Relaxed structures: F-43m SiC(110) on Fddd InOF(101)

4 cells of SiC(110) on 1 of InOF(101), with [1-10] along [10-1]; the film is strained by +0.9% and −3.6% in the plane and +1.1% along its normal. The learned potential PET-MAD placed the film on the substrate, for up to three pairs of terminations. DFT then relaxed up to 6 Å on each side of the interface, with the rest of the substrate held and the rest of the film rigid, and the same atoms of each slab alone.

The strained slab of F-43m SiC(110) alone (48 C and 48 Si atoms), relaxed in r2SCAN+rVV10:
96
Lattice="6.2058 0 0 0 8.3899 0 0 0 30.24" pbc="T T F"
C 3.074 0.847 6.547
C 6.177 0.848 6.547
C 3.074 5.042 6.547
C 6.177 5.043 6.546
Si 1.522 0.018 6.784
Si 4.625 0.018 6.785
Si 1.522 4.213 6.784
Si 4.625 4.213 6.784
Si 3.074 1.907 8.07
Si 6.176 1.907 8.07
C 1.522 2.939 8.112
C 4.625 2.939 8.112
Si 3.074 6.102 8.07
Si 6.176 6.102 8.069
C 1.522 7.134 8.112
C 4.625 7.134 8.112
C 3.074 0.869 9.671
C 6.176 0.869 9.671
Si 1.522 4.012 9.69
Si 4.625 4.012 9.69
C 3.074 5.064 9.671
C 6.176 5.064 9.671
Si 1.522 8.207 9.69
Si 4.625 8.207 9.69
Si 3.074 1.905 11.228
Si 6.176 1.905 11.228
C 1.522 2.955 11.233
C 4.625 2.955 11.233
Si 3.074 6.1 11.228
Si 6.176 6.1 11.228
C 1.522 7.151 11.233
C 4.625 7.15 11.233
C 3.074 0.861 12.787
C 6.177 0.861 12.787
Si 1.522 4.006 12.786
Si 4.625 4.006 12.786
C 3.074 5.056 12.787
C 6.177 5.056 12.787
Si 1.522 8.201 12.786
Si 4.625 8.201 12.786
Si 3.074 1.909 14.342
Si 6.177 1.909 14.342
C 1.523 2.959 14.342
C 4.625 2.959 14.342
Si 3.074 6.104 14.342
Si 6.177 6.104 14.342
C 1.523 7.154 14.342
C 4.625 7.154 14.342
C 3.074 0.861 15.898
C 6.177 0.861 15.898
Si 1.522 4.006 15.898
Si 4.625 4.006 15.898
C 3.074 5.056 15.898
C 6.177 5.056 15.898
Si 1.522 8.201 15.898
Si 4.625 8.201 15.898
Si 3.074 1.909 17.454
Si 6.177 1.909 17.454
C 1.523 2.959 17.454
C 4.625 2.959 17.454
Si 3.074 6.104 17.454
Si 6.177 6.104 17.454
C 1.523 7.154 17.454
C 4.625 7.154 17.454
C 3.073 0.858 19.004
C 6.176 0.858 19.004
Si 1.522 4.005 19.008
Si 4.625 4.005 19.008
C 3.073 5.053 19.004
C 6.176 5.053 19.004
Si 1.522 8.2 19.008
Si 4.625 8.2 19.008
Si 3.073 1.913 20.541
Si 6.176 1.913 20.541
Si 3.073 6.107 20.541
Si 6.176 6.107 20.541
C 1.522 2.963 20.566
C 4.625 2.963 20.566
C 1.522 7.158 20.566
C 4.625 7.158 20.566
C 3.072 0.839 22.12
C 6.175 0.839 22.12
C 3.072 5.034 22.12
C 6.175 5.034 22.12
Si 1.521 4.004 22.158
Si 4.624 4.004 22.158
Si 1.521 8.199 22.158
Si 4.624 8.199 22.158
Si 3.071 2.13 23.437
Si 6.173 2.13 23.437
Si 3.071 6.325 23.437
Si 6.173 6.325 23.437
C 1.521 2.932 23.674
C 4.623 2.932 23.674
C 1.521 7.127 23.674
C 4.623 7.127 23.674
